Relaxed crystal structures

MoFe3Al2 (P-3m1), relaxed in r2SCAN:
{"group": "P-3m1", "cell": {"a": 4.062, "c": 4.991}, "sites": [["Mo", "1a", 0, 0, 0], ["Al", "2d", "1/3", "2/3", 0.3408], ["Fe", "1b", 0, 0, 0.5], ["Fe", "2d", "1/3", "2/3", 0.8398]]}

Fe2VAl (P4/mmm), relaxed in r2SCAN:
{"group": "P4/mmm", "cell": {"a": 3.997, "c": 8.502}, "sites": [["Al", "1a", 0, 0, 0], ["V", "1c", 0.5, 0.5, 0], ["V", "2g", 0, 0, 0.3305], ["Al", "2h", 0.5, 0.5, 0.3348], ["Fe", "4i", 0, 0.5, 0.167], ["Fe", "2e", 0, 0.5, 0.5]]}

Fe2VAl (P4/mmm), relaxed in r2SCANh:
{"group": "P4/mmm", "cell": {"a": 4.095, "c": 9.14}, "sites": [["Al", "1a", 0, 0, 0], ["V", "1c", 0.5, 0.5, 0], ["V", "2g", 0, 0, 0.3324], ["Al", "2h", 0.5, 0.5, 0.3413], ["Fe", "4i", 0, 0.5, 0.1733], ["Fe", "2e", 0, 0.5, 0.5]]}

Fe2TaAl (P4/mmm), relaxed in r2SCAN:
{"group": "P4/mmm", "cell": {"a": 4.14, "c": 8.837}, "sites": [["Al", "1a", 0, 0, 0], ["Ta", "1c", 0.5, 0.5, 0], ["Ta", "2g", 0, 0, 0.329], ["Al", "2h", 0.5, 0.5, 0.3366], ["Fe", "4i", 0, 0.5, 0.1665], ["Fe", "2e", 0, 0.5, 0.5]]}

Al7Si4As7 (P3m1), relaxed in r2SCAN:
{"group": "P3m1", "cell": {"a": 3.976, "c": 29.322}, "sites": [["Si", "1a", 0, 0, 0], ["Si", "1b", "1/3", "2/3", 0.0249], ["Si", "1b", "1/3", "2/3", 0.1055], ["Si", "1c", "2/3", "1/3", 0.1308], ["Al", "1c", "2/3", "1/3", 0.2153], ["As", "1a", 0, 0, 0.2445], ["Al", "1a", 0, 0, 0.3278], ["As", "1b", "1/3", "2/3", 0.3568], ["Al", "1b", "1/3", "2/3", 0.4401], ["As", "1c", "2/3", "1/3", 0.4691], ["Al", "1c", "2/3", "1/3", 0.5524], ["As", "1a", 0, 0, 0.5814], ["Al", "1a", 0, 0, 0.6647], ["As", "1b", "1/3", "2/3", 0.6937], ["Al", "1b", "1/3", "2/3", 0.777], ["As", "1c", "2/3", "1/3", 0.806], ["Al", "1c", "2/3", "1/3", 0.8894], ["As", "1a", 0, 0, 0.9181]]}

AlSiAs (P3m1), relaxed in r2SCAN:
{"group": "P3m1", "cell": {"a": 3.958, "c": 38.862}, "sites": [["Si", "1a", 0, 0, 0], ["Si", "1b", "1/3", "2/3", 0.0186], ["Si", "1b", "1/3", "2/3", 0.0794], ["Si", "1c", "2/3", "1/3", 0.0985], ["Si", "1c", "2/3", "1/3", 0.1593], ["Si", "1a", 0, 0, 0.1784], ["Si", "1a", 0, 0, 0.2392], ["Si", "1b", "1/3", "2/3", 0.2582], ["Al", "1b", "1/3", "2/3", 0.3219], ["As", "1c", "2/3", "1/3", 0.3443], ["Al", "1c", "2/3", "1/3", 0.407], ["As", "1a", 0, 0, 0.4292], ["Al", "1a", 0, 0, 0.4919], ["As", "1b", "1/3", "2/3", 0.5141], ["Al", "1b", "1/3", "2/3", 0.5768], ["As", "1c", "2/3", "1/3", 0.599], ["Al", "1c", "2/3", "1/3", 0.6617], ["As", "1a", 0, 0, 0.6839], ["Al", "1a", 0, 0, 0.7467], ["As", "1b", "1/3", "2/3", 0.7689], ["Al", "1b", "1/3", "2/3", 0.8316], ["As", "1c", "2/3", "1/3", 0.8538], ["Al", "1c", "2/3", "1/3", 0.9165], ["As", "1a", 0, 0, 0.9384]]}

Fe2VAl (P4/mmm), relaxed in r2SCAN:
{"group": "P4/mmm", "cell": {"a": 3.998, "c": 14.158}, "sites": [["Al", "1a", 0, 0, 0], ["V", "1c", 0.5, 0.5, 0], ["V", "2g", 0, 0, 0.2002], ["Al", "2h", 0.5, 0.5, 0.1994], ["Al", "2g", 0, 0, 0.4009], ["V", "2h", 0.5, 0.5, 0.3982], ["Fe", "4i", 0, 0.5, 0.1], ["Fe", "4i", 0, 0.5, 0.3002], ["Fe", "2e", 0, 0.5, 0.5]]}
